Relaxed structures: Fm-3m CaF2(110) on Pnma GdGaO3(100)

2 cells of CaF2(110) on 1 of GdGaO3(100), with [001] along [001]; the film is strained by −1.3% and −2.6% in the plane and +1.7% along its normal. The learned potential PET-MAD placed the film on the substrate, for up to three pairs of terminations. DFT then relaxed up to 6 Å on each side of the interface, with the rest of the substrate held and the rest of the film rigid, and the same atoms of each slab alone.

The interface (20 Ca, 40 F, 14 Ga, 14 Gd and 42 O atoms), relaxed in r2SCAN+rVV10:
130
Lattice="5.2852 0 0 0 7.5784 0 0 0 51.2" pbc="T T F"
O 3.55 0.148 6.536
O 3.549 3.644 6.533
O 0.559 1.896 7.147
Gd 2.801 5.686 7.164
Ga 5.169 0.13 7.501
Ga 5.168 3.662 7.499
O 4.969 5.684 7.497
Gd 2.694 1.897 7.624
O 1.566 4.185 8.466
O 1.566 7.183 8.465
O 4.279 0.395 9.168
O 4.276 3.39 9.165
Gd 0.147 5.684 9.782
O 2.079 1.895 9.936
Ga 2.631 0.022 10.135
Ga 2.631 3.769 10.135
O 3.182 5.684 10.264
Gd 5.202 1.895 10.548
O 1.068 4.203 11.27
O 1.069 7.164 11.271
O 3.69 0.392 11.807
O 3.69 3.397 11.807
Gd 2.554 5.684 12.565
O 0.527 1.895 12.746
Ga 0 0 12.912
Ga 0 3.789 12.912
O 4.758 5.684 13.078
Gd 2.731 1.895 13.26
O 1.595 4.181 14.018
O 1.595 7.186 14.018
O 4.238 0.392 14.571
O 4.238 3.397 14.571
Gd 0.088 5.684 15.329
O 2.115 1.895 15.511
Ga 2.643 0 15.677
Ga 2.643 3.789 15.677
O 3.17 5.684 15.842
Gd 5.197 1.895 16.024
O 1.048 4.181 16.782
O 1.048 7.186 16.782
O 3.69 0.392 17.336
O 3.69 3.397 17.336
Gd 2.554 5.684 18.093
O 0.527 1.895 18.275
Ga 0 0 18.441
Ga 0 3.789 18.441
O 4.758 5.684 18.607
Gd 2.731 1.895 18.789
O 1.595 4.181 19.546
O 1.595 7.186 19.546
O 4.229 0.39 20.102
O 4.229 3.399 20.102
Gd 0.081 5.684 20.826
O 2.144 1.895 21.091
Ga 2.658 3.803 21.219
Ga 2.658 7.565 21.219
O 3.167 5.684 21.41
Gd 5.176 1.895 21.581
O 1.03 4.151 22.219
O 1.03 7.217 22.219
O 3.704 0.371 22.933
O 3.704 3.419 22.933
Gd 2.588 5.685 23.727
O 0.331 1.895 23.882
Ga 0.091 3.894 23.856
Ga 0.091 7.475 23.856
O 4.759 5.684 24.126
Gd 2.562 1.896 24.347
O 1.657 3.97 24.897
O 1.657 7.399 24.897
F 3.011 1.896 26.507
F 2.954 5.687 27.116
F 0.435 1.899 27.206
Ca 1.603 3.874 27.187
F 0.316 5.688 27.193
Ca 1.603 7.501 27.187
F 2.981 0.107 28.994
F 2.981 3.691 28.994
Ca 4.28 5.688 28.998
Ca 4.388 1.899 29.058
F 0.342 3.818 29.128
F 0.342 7.558 29.128
Ca 1.694 0.004 31.007
F 0.377 1.9 31.005
F 3.043 1.899 31.007
Ca 1.694 3.795 31.007
F 0.359 5.689 31.021
F 3.018 5.689 30.952
F 0.391 0.006 32.94
F 3.01 0.005 32.941
Ca 4.343 1.9 32.941
F 0.391 3.795 32.94
F 3.01 3.794 32.941
Ca 4.343 5.69 32.941
Ca 1.701 0.006 34.893
F 0.367 1.9 34.893
F 3.034 1.9 34.892
Ca 1.701 3.795 34.893
F 0.367 5.689 34.893
F 3.034 5.69 34.892
F 0.391 0.006 36.844
F 3.01 0.005 36.844
Ca 4.343 1.9 36.845
F 0.391 3.795 36.844
F 3.01 3.794 36.844
Ca 4.343 5.69 36.845
Ca 1.701 0.006 38.797
F 0.367 1.9 38.796
F 3.034 1.9 38.796
Ca 1.701 3.795 38.797
F 0.367 5.689 38.796
F 3.034 5.69 38.796
Ca 4.344 1.9 40.728
Ca 4.344 5.689 40.728
F 0.396 0.004 40.757
F 3.009 0.004 40.758
F 0.396 3.793 40.757
F 3.009 3.793 40.758
F 0.372 1.897 42.677
F 3.028 1.897 42.679
F 0.372 5.687 42.677
F 3.028 5.686 42.679
Ca 1.7 0.003 42.772
Ca 1.7 3.792 42.772
Ca 4.343 1.896 44.493
Ca 4.343 5.685 44.493
F 0.339 0.002 44.67
F 3.065 0.001 44.673
F 0.339 3.791 44.67
F 3.065 3.79 44.673

The strained slab of Fm-3m CaF2(110) alone (20 Ca and 40 F atoms), relaxed in r2SCAN+rVV10:
60
Lattice="5.2852 0 0 0 7.5784 0 0 0 30.72" pbc="T T F"
F 0.422 1.9 6.581
F 2.987 1.9 6.581
F 0.422 5.689 6.581
F 2.987 5.689 6.581
Ca 1.704 0.005 6.741
Ca 1.704 3.794 6.741
Ca 4.347 1.9 8.471
Ca 4.347 5.689 8.471
F 0.389 0.006 8.561
F 3.019 0.006 8.562
F 0.389 3.795 8.561
F 3.019 3.795 8.561
Ca 1.704 0.007 10.508
F 0.369 1.901 10.479
F 3.038 1.901 10.479
Ca 1.704 3.796 10.508
F 0.369 5.69 10.479
F 3.038 5.69 10.479
F 0.394 0.008 12.432
F 3.012 0.007 12.432
Ca 4.346 1.902 12.433
F 0.394 3.797 12.432
F 3.012 3.796 12.432
Ca 4.346 5.691 12.433
Ca 1.703 0.008 14.384
F 0.369 1.901 14.384
F 3.036 1.902 14.384
Ca 1.703 3.797 14.384
F 0.369 5.69 14.384
F 3.036 5.691 14.384
F 0.394 0.008 16.336
F 3.012 0.007 16.336
Ca 4.346 1.902 16.336
F 0.394 3.797 16.336
F 3.012 3.796 16.336
Ca 4.346 5.691 16.336
Ca 1.703 0.008 18.288
F 0.369 1.901 18.288
F 3.036 1.902 18.288
Ca 1.703 3.797 18.288
F 0.369 5.69 18.288
F 3.036 5.691 18.288
F 0.398 0.006 20.249
F 3.011 0.006 20.249
Ca 4.346 1.901 20.22
F 0.398 3.795 20.249
F 3.011 3.795 20.249
Ca 4.346 5.691 20.22
F 0.374 1.899 22.169
F 3.03 1.899 22.17
F 0.374 5.688 22.169
F 3.03 5.688 22.17
Ca 1.702 0.004 22.263
Ca 1.702 3.794 22.263
Ca 4.346 1.898 23.984
Ca 4.346 5.687 23.984
F 0.341 0.004 24.162
F 3.067 0.003 24.165
F 0.341 3.793 24.162
F 3.067 3.792 24.165
